Relaxed structures: I4/mcm Mo5Ge3(101) on P4/ncc Sr3SiO5(110)

2 cells of Mo5Ge3(101) on 1 of Sr3SiO5(110), with [010] along [1-10]; the film is strained by −0.7% and −2.0% in the plane and +1.5% along its normal. The learned potential PET-MAD placed the film on the substrate, for up to three pairs of terminations. DFT then relaxed up to 6 Å on each side of the interface, with the rest of the substrate held and the rest of the film rigid, and the same atoms of each slab alone.

The interface (36 Ge, 60 Mo, 80 O, 16 Si and 48 Sr atoms), relaxed in r2SCAN+rVV10:
240
Lattice="9.7616 0 0 0 10.7872 0 0 0 48" pbc="T T F"
O 6.823 2.917 7.369
O 7.824 8.396 7.359
Sr 7.28 5.255 7.545
Sr 7.367 10.729 7.538
Sr 4.749 2.405 7.869
Sr 0.114 7.836 7.868
O 9.662 4.803 8.191
O 4.971 10.264 8.171
O 9.488 0.909 8.387
O 5.175 6.287 8.372
O 3.806 4.108 9.401
O 1.08 9.508 9.414
Sr 7.974 2.668 9.61
Si 4.896 5.316 9.638
Sr 6.672 8.075 9.573
Si 4.853 0.073 9.668
Sr 1.767 2.731 9.747
Si 0.02 5.46 9.661
Sr 3.108 8.113 9.748
Si 9.753 10.717 9.65
O 6.092 1.139 9.803
O 8.55 6.54 9.755
O 3.524 0.998 9.907
O 1.353 6.383 9.888
O 6.298 4.517 9.989
O 8.35 9.922 9.998
O 9.683 4.288 10.794
O 4.945 9.66 10.771
O 0.391 0.925 10.898
O 4.489 6.309 10.885
Sr 4.915 2.737 11.461
Sr 9.722 8.127 11.46
Sr 2.449 0.073 12.114
O 7.398 2.451 12.133
O 2.43 2.983 12.087
Sr 7.368 5.364 12.089
Sr 2.429 5.469 12.112
O 7.244 7.842 12.124
O 2.448 8.368 12.086
Sr 7.269 10.756 12.089
Sr 0 2.697 12.724
Sr 4.881 8.09 12.724
O 4.632 0.995 13.26
O 5.129 4.399 13.26
O 0.248 6.388 13.26
O 9.513 9.792 13.26
O 1.274 0.995 14.285
O 8.488 4.399 14.285
O 3.607 6.388 14.285
O 6.154 9.792 14.285
Si 0 0 14.534
Si 4.881 0 14.534
Sr 3.071 2.697 14.534
Sr 6.69 2.697 14.534
Si 0 5.394 14.534
Si 4.881 5.394 14.534
Sr 1.81 8.09 14.534
Sr 7.952 8.09 14.534
O 8.488 0.995 14.782
O 1.274 4.399 14.782
O 6.154 6.388 14.782
O 3.607 9.792 14.782
O 5.129 0.995 15.807
O 4.632 4.399 15.807
O 9.513 6.388 15.807
O 0.248 9.792 15.807
Sr 0 2.697 16.343
Sr 4.881 8.09 16.343
Sr 7.321 0.075 16.974
O 2.44 2.415 16.974
O 7.321 2.979 16.974
Sr 2.44 5.318 16.974
Sr 7.321 5.469 16.974
O 2.44 7.809 16.974
O 7.321 8.372 16.974
Sr 2.44 10.712 16.974
Sr 4.881 2.697 17.605
Sr 0 8.09 17.605
O 9.513 0.995 18.141
O 0.248 4.399 18.141
O 5.129 6.388 18.141
O 4.632 9.792 18.141
O 6.154 0.995 19.166
O 3.607 4.399 19.166
O 8.488 6.388 19.166
O 1.274 9.792 19.166
Si 0 0 19.414
Si 4.881 0 19.414
Sr 1.81 2.697 19.414
Sr 7.952 2.697 19.414
Si 0 5.394 19.414
Si 4.881 5.394 19.414
Sr 3.071 8.09 19.414
Sr 6.69 8.09 19.414
O 3.607 0.995 19.663
O 6.154 4.399 19.663
O 1.274 6.388 19.663
O 8.488 9.792 19.663
O 0.248 0.995 20.688
O 9.513 4.399 20.688
O 4.632 6.388 20.688
O 5.129 9.792 20.688
Sr 4.924 2.663 21.148
Sr 9.745 8.111 21.246
Sr 2.454 0.042 21.776
O 2.526 2.859 21.802
Sr 2.441 5.399 21.849
O 7.285 2.39 21.853
Sr 7.348 5.394 21.884
O 7.321 7.877 21.855
O 2.424 8.371 21.932
Sr 7.287 10.664 21.896
Sr 9.737 2.655 22.498
Sr 4.91 8.079 22.511
O 5.171 4.433 22.789
O 9.356 9.809 22.977
O 0.103 6.509 23.131
O 4.717 0.867 23.211
O 1.381 0.806 23.929
O 3.58 6.29 24.02
Sr 3.039 2.553 24.125
O 1.294 4.271 24.085
O 8.482 4.444 24.141
Si 4.933 5.349 24.121
Si 9.732 0.007 24.231
Sr 6.544 2.645 24.176
Si 0.084 5.352 24.287
O 6.116 6.46 24.294
O 6.174 9.675 24.275
O 8.612 1.194 24.392
Sr 1.815 8.034 24.363
Sr 8.041 8.066 24.4
Si 4.938 10.697 24.547
O 3.663 9.702 24.853
O 4.735 4.221 25.268
O 0.226 9.754 25.456
O 0.357 6.141 25.699
O 5.087 1.036 25.755
Sr 9.086 2.981 26.097
Sr 4.906 7.842 26.077
Sr 2.641 4.806 26.281
Sr 2.139 0.111 26.497
O 1.565 2.532 26.644
O 2.758 7.091 26.92
Mo 5.619 1.678 27.752
Mo 0.955 6.947 27.936
Ge 8.216 6.668 28.316
Ge 6.882 3.698 28.5
Mo 1.212 2.652 28.579
Ge 6.862 10.564 28.739
Ge 3.486 1.512 28.946
Mo 6.329 8.138 28.873
Mo 3.495 7.144 28.996
Ge 1.877 9.069 28.967
Mo 8.459 1.726 29.074
Mo 4.389 3.967 29.247
Mo 8.997 9.166 29.167
Mo 9.215 4.488 29.381
Ge 1.986 4.979 29.35
Mo 4.41 9.8 29.398
Mo 6.185 5.749 29.927
Mo 1.231 0.446 30.012
Mo 5.797 1.605 30.531
Mo 0.866 7.061 30.589
Ge 0.196 2.467 31.134
Ge 5.081 7.816 31.11
Mo 8.283 0.452 31.204
Mo 2.712 2.959 31.249
Ge 3.523 0.502 31.325
Mo 3.472 5.863 31.28
Ge 8.375 5.93 31.286
Mo 7.617 8.39 31.278
Mo 7.589 3.352 31.47
Mo 2.722 8.772 31.512
Ge 5.118 3.846 31.744
Ge 0.228 9.297 31.718
Mo 0.857 4.683 32.154
Mo 5.765 10.047 32.156
Mo 1.256 0.574 32.873
Mo 6.138 5.956 32.853
Ge 6.742 1.387 33.192
Ge 1.865 6.779 33.203
Mo 4.246 1.911 33.505
Mo 9.127 7.305 33.505
Mo 3.515 4.79 33.598
Ge 8.384 4.789 33.594
Ge 3.504 10.182 33.594
Mo 8.396 10.184 33.598
Mo 9.119 2.27 33.691
Mo 4.239 7.664 33.691
Ge 1.85 2.795 33.968
Ge 6.731 8.188 33.968
Mo 6.147 3.581 34.38
Mo 1.266 8.975 34.38
Mo 0.862 4.907 35.065
Mo 5.743 10.301 35.065
Ge 0.282 0.305 35.474
Ge 5.163 5.698 35.474
Mo 2.766 0.848 35.754
Mo 3.496 3.717 35.805
Ge 8.377 3.716 35.82
Mo 7.647 6.242 35.754
Ge 3.497 9.109 35.82
Mo 8.377 9.111 35.805
Mo 7.643 1.196 35.885
Mo 2.762 6.59 35.885
Ge 5.169 1.737 36.194
Ge 0.288 7.13 36.194
Mo 0.867 2.527 36.623
Mo 5.747 7.92 36.623
Mo 6.156 3.863 37.305
Mo 1.275 9.257 37.305
Ge 1.837 4.679 37.647
Ge 6.718 10.072 37.647
Mo 9.101 5.154 37.935
Mo 4.22 10.548 37.935
Ge 8.348 2.543 38.016
Ge 3.467 7.936 38.016
Mo 9.102 0.122 38.13
Mo 3.542 2.63 38.064
Mo 4.221 5.515 38.13
Mo 8.423 8.023 38.064
Ge 1.799 0.644 38.631
Ge 6.68 6.037 38.631
Mo 6.131 1.491 38.898
Mo 1.25 6.884 38.898
Mo 0.762 2.858 39.358
Mo 5.643 8.252 39.358
Mo 7.842 4.051 39.92
Mo 2.961 9.444 39.92
Ge 5.257 3.67 40.027
Ge 0.376 9.064 40.027
Mo 2.763 4.453 40.115
Mo 7.644 9.847 40.115
Mo 3.573 1.605 40.209
Mo 8.453 6.999 40.209
Ge 8.435 1.516 40.48
Ge 3.554 6.909 40.48
Ge 0.308 5.08 40.68
Ge 5.188 10.474 40.68

The strained slab of I4/mcm Mo5Ge3(101) alone (36 Ge and 60 Mo atoms), relaxed in r2SCAN+rVV10:
96
Lattice="9.7616 0 0 0 10.7872 0 0 0 25.6" pbc="T T F"
Ge 3.116 1.211 6.612
Mo 5.565 1.538 6.567
Ge 7.997 6.602 6.608
Mo 0.683 6.933 6.566
Mo 1.067 2.609 7.004
Ge 6.904 3.637 7.029
Mo 5.949 8.002 7.005
Ge 2.023 9.03 7.029
Mo 8.483 1.662 7.433
Ge 2.045 4.952 7.44
Mo 3.603 7.056 7.433
Ge 6.926 10.345 7.442
Mo 4.29 3.723 7.566
Mo 9.172 9.115 7.566
Mo 9.22 4.558 7.756
Mo 4.34 9.952 7.756
Mo 1.24 0.339 8.293
Mo 6.121 5.733 8.293
Mo 5.79 1.611 8.98
Mo 0.91 7.005 8.98
Ge 0.238 2.453 9.454
Ge 5.119 7.847 9.454
Mo 8.331 0.469 9.621
Ge 3.465 0.572 9.636
Mo 2.724 3.006 9.607
Mo 3.45 5.862 9.62
Ge 8.347 5.965 9.636
Mo 7.604 8.399 9.608
Mo 7.638 3.38 9.854
Mo 2.757 8.773 9.854
Ge 5.132 3.872 10.083
Ge 0.251 9.266 10.083
Mo 0.863 4.683 10.505
Mo 5.743 10.077 10.505
Mo 1.256 0.583 11.209
Mo 6.137 5.976 11.209
Ge 6.755 1.389 11.588
Ge 1.875 6.783 11.588
Mo 4.253 1.923 11.859
Ge 8.391 4.8 11.949
Mo 9.134 7.317 11.859
Ge 3.511 10.194 11.949
Mo 9.126 2.282 12.046
Mo 3.522 4.802 11.953
Mo 4.245 7.676 12.046
Mo 8.402 10.196 11.953
Ge 1.857 2.807 12.323
Ge 6.738 8.2 12.323
Mo 6.154 3.593 12.735
Mo 1.273 8.986 12.735
Mo 0.869 4.919 13.42
Mo 5.749 10.313 13.42
Ge 0.289 0.317 13.829
Ge 5.17 5.71 13.829
Mo 2.773 0.86 14.109
Mo 7.654 6.254 14.109
Mo 7.65 1.208 14.24
Mo 3.503 3.729 14.16
Ge 8.384 3.728 14.174
Mo 2.769 6.601 14.24
Ge 3.504 9.121 14.174
Mo 8.384 9.123 14.16
Ge 5.176 1.748 14.549
Ge 0.295 7.142 14.549
Mo 0.874 2.538 14.978
Mo 5.754 7.932 14.978
Mo 6.163 3.875 15.66
Mo 1.282 9.268 15.66
Ge 1.844 4.691 16.002
Ge 6.725 10.084 16.002
Mo 9.107 5.166 16.29
Mo 4.227 10.559 16.29
Mo 3.549 2.642 16.419
Ge 8.355 2.555 16.371
Ge 3.474 7.948 16.371
Mo 8.43 8.035 16.419
Mo 9.109 0.134 16.485
Mo 4.228 5.527 16.485
Ge 1.806 0.655 16.986
Ge 6.687 6.049 16.986
Mo 6.138 1.503 17.253
Mo 1.257 6.896 17.253
Mo 0.769 2.87 17.713
Mo 5.65 8.263 17.713
Mo 7.849 4.063 18.274
Mo 2.968 9.456 18.274
Ge 5.264 3.682 18.382
Ge 0.383 9.075 18.382
Mo 2.77 4.465 18.47
Mo 7.651 9.858 18.47
Mo 3.579 1.617 18.564
Mo 8.46 7.01 18.564
Ge 8.442 1.528 18.834
Ge 3.561 6.921 18.834
Ge 0.315 5.092 19.035
Ge 5.195 10.486 19.035

The interface (36 Ge, 60 Mo, 80 O, 16 Si and 48 Sr atoms), relaxed in r2SCAN+rVV10:
240
Lattice="9.7616 0 0 0 10.7872 0 0 0 48" pbc="T T F"
Sr 5.077 8.151 6.801
O 7.12 8.698 7.191
O 7.098 2.834 7.333
Sr 7.771 0.193 7.482
Sr 7.636 5.139 7.638
Sr 4.956 2.614 7.971
O 5.276 6.203 8.206
O 4.321 9.67 8.401
O 0.051 0.911 8.507
O 0.006 4.439 8.54
O 6.069 0.807 9.181
O 3.73 4.256 9.377
Si 4.945 5.325 9.57
Si 4.733 10.724 9.59
Sr 1.747 2.79 9.729
Sr 6.831 8.172 9.717
Sr 8.052 2.581 9.777
Si 9.751 5.402 9.848
O 8.455 6.396 9.777
Si 0.106 0.001 9.853
O 3.62 1.11 9.868
O 6.244 4.34 9.854
Sr 2.94 8.051 9.871
O 1.29 9.719 10.036
O 8.436 10.006 10.043
O 1.313 6.277 10.161
O 4.702 6.388 10.786
O 5.005 9.794 10.911
O 0.271 1.13 11.039
O 9.517 4.33 11.076
Sr 4.853 2.706 11.528
Sr 9.745 8.091 11.507
Sr 2.423 0.048 12.128
O 7.274 2.366 12.132
Sr 7.34 5.355 12.104
O 2.456 3 12.15
Sr 2.447 5.46 12.236
O 7.282 7.873 12.183
O 2.506 8.277 12.237
Sr 7.285 10.704 12.218
Sr 0 2.697 12.801
Sr 4.881 8.09 12.801
O 4.632 0.995 13.337
O 5.129 4.399 13.337
O 0.248 6.388 13.337
O 9.513 9.792 13.337
O 1.274 0.995 14.362
O 8.488 4.399 14.362
O 3.607 6.388 14.362
O 6.154 9.792 14.362
Si 0 0 14.611
Si 4.881 0 14.611
Sr 3.071 2.697 14.611
Sr 6.69 2.697 14.611
Si 0 5.394 14.611
Si 4.881 5.394 14.611
Sr 1.81 8.09 14.611
Sr 7.952 8.09 14.611
O 8.488 0.995 14.859
O 1.274 4.399 14.859
O 6.154 6.388 14.859
O 3.607 9.792 14.859
O 5.129 0.995 15.884
O 4.632 4.399 15.884
O 9.513 6.388 15.884
O 0.248 9.792 15.884
Sr 0 2.697 16.42
Sr 4.881 8.09 16.42
Sr 7.321 0.075 17.051
O 2.44 2.415 17.051
O 7.321 2.979 17.051
Sr 2.44 5.318 17.051
Sr 7.321 5.469 17.051
O 2.44 7.809 17.051
O 7.321 8.372 17.051
Sr 2.44 10.712 17.051
Sr 4.881 2.697 17.682
Sr 0 8.09 17.682
O 9.513 0.995 18.218
O 0.248 4.399 18.218
O 5.129 6.388 18.218
O 4.632 9.792 18.218
O 6.154 0.995 19.243
O 3.607 4.399 19.243
O 8.488 6.388 19.243
O 1.274 9.792 19.243
Si 0 0 19.492
Si 4.881 0 19.492
Sr 1.81 2.697 19.492
Sr 7.952 2.697 19.492
Si 0 5.394 19.492
Si 4.881 5.394 19.492
Sr 3.071 8.09 19.492
Sr 6.69 8.09 19.492
O 3.607 0.995 19.74
O 6.154 4.399 19.74
O 1.274 6.388 19.74
O 8.488 9.792 19.74
O 0.248 0.995 20.765
O 9.513 4.399 20.765
O 4.632 6.388 20.765
O 5.129 9.792 20.765
Sr 4.883 2.698 21.235
Sr 9.741 8.08 21.294
Sr 2.46 5.458 21.837
Sr 2.474 0.062 21.923
O 2.416 2.996 21.941
O 7.393 7.864 21.937
O 2.378 8.329 21.877
Sr 7.335 10.721 21.891
O 7.321 2.449 21.988
Sr 7.295 5.324 22.017
Sr 9.752 2.691 22.613
Sr 4.872 8.093 22.621
O 4.664 1.041 22.98
O 5.052 4.296 23.04
O 0.349 6.203 23.104
O 9.473 9.834 23.218
O 6.223 9.954 24.004
O 1.426 0.947 24.1
O 3.496 6.265 24.101
O 6.124 6.43 24.144
Sr 1.8 8.11 24.177
Si 4.843 10.778 24.243
Sr 6.554 2.569 24.324
Sr 3.119 2.736 24.266
O 8.512 4.415 24.322
Si 4.897 5.391 24.261
Sr 7.804 8.129 24.324
O 3.618 9.697 24.277
Si 0.084 0.075 24.467
Si 0.059 5.397 24.496
O 8.684 1.213 24.705
O 1.234 4.325 24.991
O 4.715 0.995 25.518
O 4.72 4.441 25.571
O 0.004 6.596 25.622
O 0.435 9.805 25.682
Sr 9.304 2.985 26.321
Sr 2.845 5.571 26.531
Sr 2.79 10.614 26.542
O 1.064 1.492 27.28
O 2.632 8.064 27.357
Sr 0.167 8.184 27.399
Mo 0.694 1.396 29.063
Mo 5.42 6.724 29.181
Mo 3.181 7.775 29.155
Ge 6.115 0.613 29.269
Ge 3.103 2.51 29.354
Ge 7.724 7.864 29.435
Ge 1.244 5.942 29.467
Mo 8.008 2.346 29.614
Ge 6.125 4.244 29.591
Mo 8.456 5.311 29.793
Mo 3.675 0.023 29.912
Mo 3.656 4.984 30.013
Ge 1.246 9.853 30.028
Mo 8.413 10.369 30.044
Mo 0.698 3.612 30.494
Mo 5.532 9.083 30.501
Mo 5.13 2.382 31.18
Mo 0.19 7.747 31.177
Ge 4.47 6.976 31.588
Ge 9.381 1.577 31.667
Mo 7.695 3.546 31.811
Mo 6.949 6.348 31.803
Mo 2.848 8.897 31.812
Mo 2.083 1.016 31.856
Ge 2.883 3.441 31.888
Ge 7.726 8.806 31.918
Mo 7.001 0.621 32.001
Mo 2.12 6.032 32.039
Ge 9.387 5.501 32.287
Ge 4.515 0.131 32.362
Mo 5.127 4.743 32.683
Mo 0.233 10.13 32.7
Mo 0.66 3.422 33.407
Mo 5.53 8.788 33.408
Ge 1.243 7.994 33.742
Ge 6.126 2.607 33.763
Mo 3.656 2.069 34.094
Ge 2.903 4.589 34.137
Mo 7.764 4.582 34.136
Mo 8.527 7.443 34.07
Mo 2.882 9.961 34.129
Ge 7.778 9.978 34.144
Mo 8.507 1.729 34.248
Mo 3.636 7.118 34.263
Ge 1.233 1.181 34.517
Ge 6.114 6.575 34.517
Mo 5.53 0.395 34.928
Mo 0.65 5.789 34.928
Mo 5.126 4.462 35.614
Mo 0.245 9.856 35.614
Ge 9.427 3.671 36.023
Ge 4.546 9.065 36.023
Mo 2.158 3.146 36.3
Mo 7.039 8.54 36.3
Mo 2.885 0.276 36.391
Ge 7.769 0.274 36.392
Mo 7.027 2.791 36.45
Ge 2.888 5.668 36.392
Mo 7.766 5.67 36.391
Mo 2.146 8.184 36.45
Ge 4.543 2.264 36.761
Ge 9.424 7.657 36.761
Mo 0.243 1.437 37.158
Mo 5.123 6.831 37.158
Mo 5.543 0.172 37.855
Mo 0.662 5.566 37.855
Ge 6.128 4.722 38.226
Ge 1.247 10.116 38.226
Mo 3.619 4.229 38.481
Mo 8.5 9.622 38.481
Ge 7.776 1.452 38.614
Ge 2.895 6.846 38.614
Mo 2.92 1.337 38.675
Mo 7.801 6.73 38.675
Ge 1.246 3.286 38.83
Mo 8.532 3.893 38.778
Ge 6.126 8.68 38.83
Mo 3.651 9.287 38.778
Mo 5.559 2.531 39.428
Mo 0.678 7.925 39.428
Mo 0.155 1.196 40.049
Mo 5.036 6.59 40.049
Mo 2.191 5.28 40.476
Mo 7.072 10.674 40.476
Ge 4.524 0.535 40.71
Mo 7.085 4.811 40.73
Ge 9.405 5.929 40.71
Mo 2.204 10.205 40.73
Mo 2.708 2.494 40.842
Mo 7.589 7.887 40.842
Mo 0.203 3.451 41.192
Ge 4.52 4.295 41.172
Mo 5.083 8.844 41.192
Ge 9.401 9.688 41.172
Ge 7.615 2.309 41.268
Ge 2.734 7.703 41.268

The strained slab of I4/mcm Mo5Ge3(101) alone (36 Ge and 60 Mo atoms), relaxed in r2SCAN+rVV10:
96
Lattice="9.7616 0 0 0 10.7872 0 0 0 25.6" pbc="T T F"
Mo 0.552 1.407 6.816
Mo 5.434 6.803 6.816
Ge 6.099 0.581 6.865
Ge 2.947 2.486 6.866
Ge 1.216 5.976 6.863
Ge 7.829 7.878 6.865
Mo 7.942 2.373 7.126
Mo 3.061 7.766 7.125
Ge 6.072 4.308 7.228
Ge 1.192 9.698 7.217
Mo 8.449 5.337 7.349
Mo 3.566 10.732 7.351
Mo 3.557 4.963 7.58
Mo 8.441 10.356 7.579
Mo 0.676 3.668 8.008
Mo 5.557 9.061 8.008
Mo 5.066 2.361 8.666
Mo 0.186 7.757 8.666
Ge 9.336 1.571 9.21
Ge 4.454 6.966 9.21
Mo 2.049 0.966 9.291
Mo 7.667 3.526 9.343
Mo 6.927 6.359 9.294
Mo 2.784 8.921 9.34
Ge 2.843 3.409 9.437
Ge 7.725 8.803 9.436
Mo 6.97 0.614 9.556
Mo 2.088 6.007 9.555
Ge 4.471 0.123 9.834
Ge 9.351 5.518 9.833
Mo 5.103 4.711 10.227
Mo 0.222 10.105 10.229
Mo 0.622 3.421 10.925
Mo 5.503 8.814 10.925
Ge 6.1 2.593 11.281
Ge 1.22 7.986 11.281
Mo 3.623 2.052 11.608
Mo 8.505 7.446 11.608
Ge 2.871 4.582 11.669
Mo 7.733 4.584 11.672
Mo 2.852 9.978 11.672
Ge 7.752 9.976 11.669
Mo 8.48 1.726 11.794
Mo 3.6 7.12 11.793
Ge 1.2 1.186 12.045
Ge 6.081 6.579 12.045
Mo 5.497 0.4 12.457
Mo 0.617 5.793 12.457
Mo 5.093 4.467 13.142
Mo 0.212 9.861 13.142
Ge 9.394 3.676 13.551
Ge 4.513 9.07 13.551
Mo 2.125 3.151 13.829
Mo 7.006 8.544 13.829
Mo 2.852 0.281 13.919
Ge 7.736 0.278 13.92
Ge 2.855 5.672 13.92
Mo 7.733 5.674 13.919
Mo 6.994 2.795 13.978
Mo 2.113 8.189 13.978
Ge 4.51 2.268 14.29
Ge 9.391 7.662 14.29
Mo 0.21 1.442 14.686
Mo 5.091 6.835 14.686
Mo 5.51 0.177 15.383
Mo 0.629 5.57 15.383
Ge 6.095 4.726 15.754
Ge 1.214 10.12 15.754
Mo 3.586 4.233 16.009
Mo 8.467 9.627 16.009
Ge 7.743 1.457 16.142
Ge 2.862 6.85 16.142
Mo 2.887 1.341 16.203
Mo 7.768 6.735 16.203
Mo 8.499 3.898 16.306
Mo 3.618 9.291 16.306
Ge 1.213 3.291 16.358
Ge 6.094 8.684 16.358
Mo 5.527 2.536 16.957
Mo 0.646 7.93 16.957
Mo 0.122 1.2 17.577
Mo 5.003 6.594 17.577
Mo 2.158 5.285 18.005
Mo 7.039 10.678 18.005
Ge 4.491 0.54 18.238
Ge 9.372 5.934 18.238
Mo 7.052 4.816 18.258
Mo 2.171 10.209 18.258
Mo 2.675 2.498 18.37
Mo 7.556 7.892 18.37
Mo 0.17 3.455 18.72
Ge 4.487 4.299 18.7
Mo 5.051 8.849 18.72
Ge 9.368 9.693 18.7
Ge 7.582 2.314 18.797
Ge 2.701 7.708 18.797

The interface (36 Ge, 60 Mo, 80 O, 16 Si and 48 Sr atoms), relaxed in r2SCAN+rVV10:
240
Lattice="9.7616 0 0 0 10.7872 0 0 0 48" pbc="T T F"
O 6.823 2.917 7.384
O 7.824 8.396 7.374
Sr 7.28 5.255 7.559
Sr 7.367 10.729 7.552
Sr 4.749 2.405 7.884
Sr 0.114 7.836 7.882
O 9.662 4.803 8.205
O 4.971 10.264 8.185
O 9.488 0.909 8.401
O 5.175 6.287 8.387
O 3.806 4.108 9.415
O 1.08 9.508 9.428
Sr 7.974 2.668 9.624
Sr 6.672 8.075 9.587
Si 4.853 0.073 9.682
Si 4.896 5.316 9.652
Si 0.02 5.46 9.675
Si 9.753 10.717 9.665
O 6.092 1.139 9.817
Sr 1.767 2.731 9.762
O 8.55 6.54 9.769
Sr 3.108 8.113 9.762
O 3.524 0.998 9.921
O 1.353 6.383 9.902
O 6.298 4.517 10.004
O 8.35 9.922 10.013
O 9.683 4.288 10.809
O 4.945 9.66 10.785
O 0.391 0.925 10.913
O 4.489 6.309 10.9
Sr 4.915 2.737 11.475
Sr 9.722 8.127 11.474
Sr 2.449 0.073 12.128
O 7.398 2.451 12.147
O 2.43 2.983 12.101
Sr 7.368 5.364 12.104
Sr 2.429 5.469 12.127
O 7.244 7.842 12.138
O 2.448 8.368 12.1
Sr 7.269 10.756 12.103
Sr 0 2.697 12.738
Sr 4.881 8.09 12.738
O 4.632 0.995 13.275
O 5.129 4.399 13.275
O 0.248 6.388 13.275
O 9.513 9.792 13.275
O 1.274 0.995 14.3
O 8.488 4.399 14.3
O 3.607 6.388 14.3
O 6.154 9.792 14.3
Si 0 0 14.548
Si 4.881 0 14.548
Sr 3.071 2.697 14.548
Sr 6.69 2.697 14.548
Si 0 5.394 14.548
Si 4.881 5.394 14.548
Sr 1.81 8.09 14.548
Sr 7.952 8.09 14.548
O 8.488 0.995 14.796
O 1.274 4.399 14.796
O 6.154 6.388 14.796
O 3.607 9.792 14.796
O 5.129 0.995 15.822
O 4.632 4.399 15.822
O 9.513 6.388 15.822
O 0.248 9.792 15.822
Sr 0 2.697 16.358
Sr 4.881 8.09 16.358
Sr 7.321 0.075 16.988
O 2.44 2.415 16.988
O 7.321 2.979 16.988
Sr 2.44 5.318 16.988
Sr 7.321 5.469 16.988
O 2.44 7.809 16.988
O 7.321 8.372 16.988
Sr 2.44 10.712 16.988
Sr 4.881 2.697 17.619
Sr 0 8.09 17.619
O 9.513 0.995 18.155
O 0.248 4.399 18.155
O 5.129 6.388 18.155
O 4.632 9.792 18.155
O 6.154 0.995 19.18
O 3.607 4.399 19.18
O 8.488 6.388 19.18
O 1.274 9.792 19.18
Si 0 0 19.429
Si 4.881 0 19.429
Sr 1.81 2.697 19.429
Sr 7.952 2.697 19.429
Si 0 5.394 19.429
Si 4.881 5.394 19.429
Sr 3.071 8.09 19.429
Sr 6.69 8.09 19.429
O 3.607 0.995 19.677
O 6.154 4.399 19.677
O 1.274 6.388 19.677
O 8.488 9.792 19.677
O 0.248 0.995 20.702
O 9.513 4.399 20.702
O 4.632 6.388 20.702
O 5.129 9.792 20.702
Sr 4.884 2.739 21.214
Sr 9.732 8.099 21.195
Sr 2.485 0.052 21.85
Sr 2.405 5.468 21.841
O 2.372 8.339 21.825
O 7.304 2.497 21.896
O 2.488 2.972 21.864
Sr 7.334 5.319 21.912
O 7.339 7.833 21.899
Sr 7.301 10.743 21.887
Sr 0.024 2.695 22.495
Sr 4.873 8.07 22.5
O 4.828 0.99 22.943
O 0.113 6.309 22.949
O 9.467 9.821 23.011
O 5.14 4.423 23.117
O 1.364 0.956 24.027
O 3.47 6.385 24.028
O 8.443 4.39 24.205
Sr 1.719 8.122 24.215
O 3.652 9.676 24.237
O 6.208 9.784 24.152
Si 4.891 10.761 24.225
Si 9.757 0.054 24.267
Sr 3.164 2.74 24.302
Sr 6.593 2.653 24.282
Si 9.759 5.368 24.285
Si 4.821 5.479 24.345
Sr 8.05 8.055 24.3
O 8.587 1.194 24.403
O 1.224 4.277 24.445
O 6.006 6.609 24.462
O 4.729 0.933 25.51
O 0.123 6.426 25.502
O 0.26 9.859 25.522
O 4.473 4.561 25.628
Sr 9.596 2.794 25.997
Sr 5.091 8.275 26.034
Sr 2.45 10.68 26.286
Sr 2.342 5.591 26.438
O 2.123 2.399 26.637
O 2.798 8.124 26.702
Mo 2.147 2.361 28.486
Ge 2.838 8.436 28.581
Ge 7.74 3.065 28.743
Ge 9.448 6.453 28.67
Ge 4.594 1.246 28.811
Mo 7.217 7.754 28.831
Ge 7.669 10.264 28.835
Mo 9.525 1.24 29.088
Mo 5.288 3.775 29.214
Mo 4.702 6.639 29.179
Mo 0.199 9.028 29.224
Ge 2.879 4.66 29.437
Mo 5.216 9.47 29.439
Mo 0.35 4.072 29.461
Mo 7.242 5.358 29.949
Mo 2.292 10.777 29.852
Mo 1.858 6.779 30.488
Mo 6.745 1.274 30.596
Ge 1.262 2.067 31.084
Ge 6.175 7.511 31.144
Mo 9.297 0.098 31.232
Mo 3.739 2.671 31.25
Ge 4.478 0.226 31.304
Mo 4.513 5.554 31.328
Ge 9.425 5.626 31.329
Mo 8.66 8.062 31.257
Mo 8.613 3.005 31.461
Mo 3.777 8.43 31.49
Ge 6.138 3.533 31.729
Ge 1.284 8.959 31.702
Mo 1.891 4.342 32.125
Mo 6.776 9.751 32.157
Mo 2.293 0.234 32.832
Mo 7.183 5.616 32.858
Ge 7.778 1.06 33.204
Ge 2.874 6.458 33.171
Mo 5.302 1.597 33.517
Mo 0.417 6.985 33.523
Mo 4.521 4.457 33.603
Ge 9.427 4.459 33.567
Mo 9.405 9.846 33.581
Ge 4.535 9.862 33.577
Mo 0.395 1.931 33.669
Mo 5.262 7.317 33.7
Ge 2.871 2.462 33.957
Ge 7.751 7.856 33.957
Mo 7.168 3.248 34.369
Mo 2.287 8.642 34.369
Mo 1.882 4.575 35.054
Mo 6.763 9.968 35.054
Ge 6.184 5.366 35.463
Ge 1.303 10.759 35.463
Mo 3.796 0.498 35.741
Mo 8.676 5.891 35.741
Mo 4.522 3.368 35.831
Ge 9.406 3.37 35.832
Ge 4.526 8.763 35.832
Mo 9.403 8.761 35.831
Mo 8.664 0.853 35.89
Mo 3.783 6.246 35.89
Ge 6.18 1.38 36.202
Ge 1.3 6.773 36.202
Mo 1.88 2.207 36.598
Mo 6.761 7.6 36.598
Mo 7.181 3.471 37.295
Mo 2.3 8.865 37.295
Ge 2.885 4.315 37.666
Ge 7.766 9.709 37.666
Mo 0.376 4.809 37.921
Mo 5.256 10.202 37.921
Ge 9.413 2.192 38.054
Mo 4.557 2.307 38.115
Ge 4.532 7.585 38.054
Mo 9.438 7.7 38.115
Mo 5.289 5.144 38.218
Mo 0.408 10.537 38.218
Ge 2.883 0.357 38.27
Ge 7.764 5.751 38.27
Mo 7.197 1.112 38.869
Mo 2.316 6.506 38.869
Mo 1.793 2.447 39.489
Mo 6.674 7.841 39.489
Mo 8.709 3.757 39.916
Mo 3.829 9.151 39.916
Ge 6.162 3.108 40.15
Mo 3.842 4.226 40.17
Ge 1.281 8.502 40.15
Mo 8.722 9.62 40.17
Mo 4.345 1.15 40.282
Mo 9.226 6.544 40.282
Mo 1.84 0.193 40.632
Ge 1.277 4.743 40.612
Mo 6.721 5.587 40.632
Ge 6.158 10.136 40.612
Ge 9.252 1.334 40.709
Ge 4.372 6.728 40.709
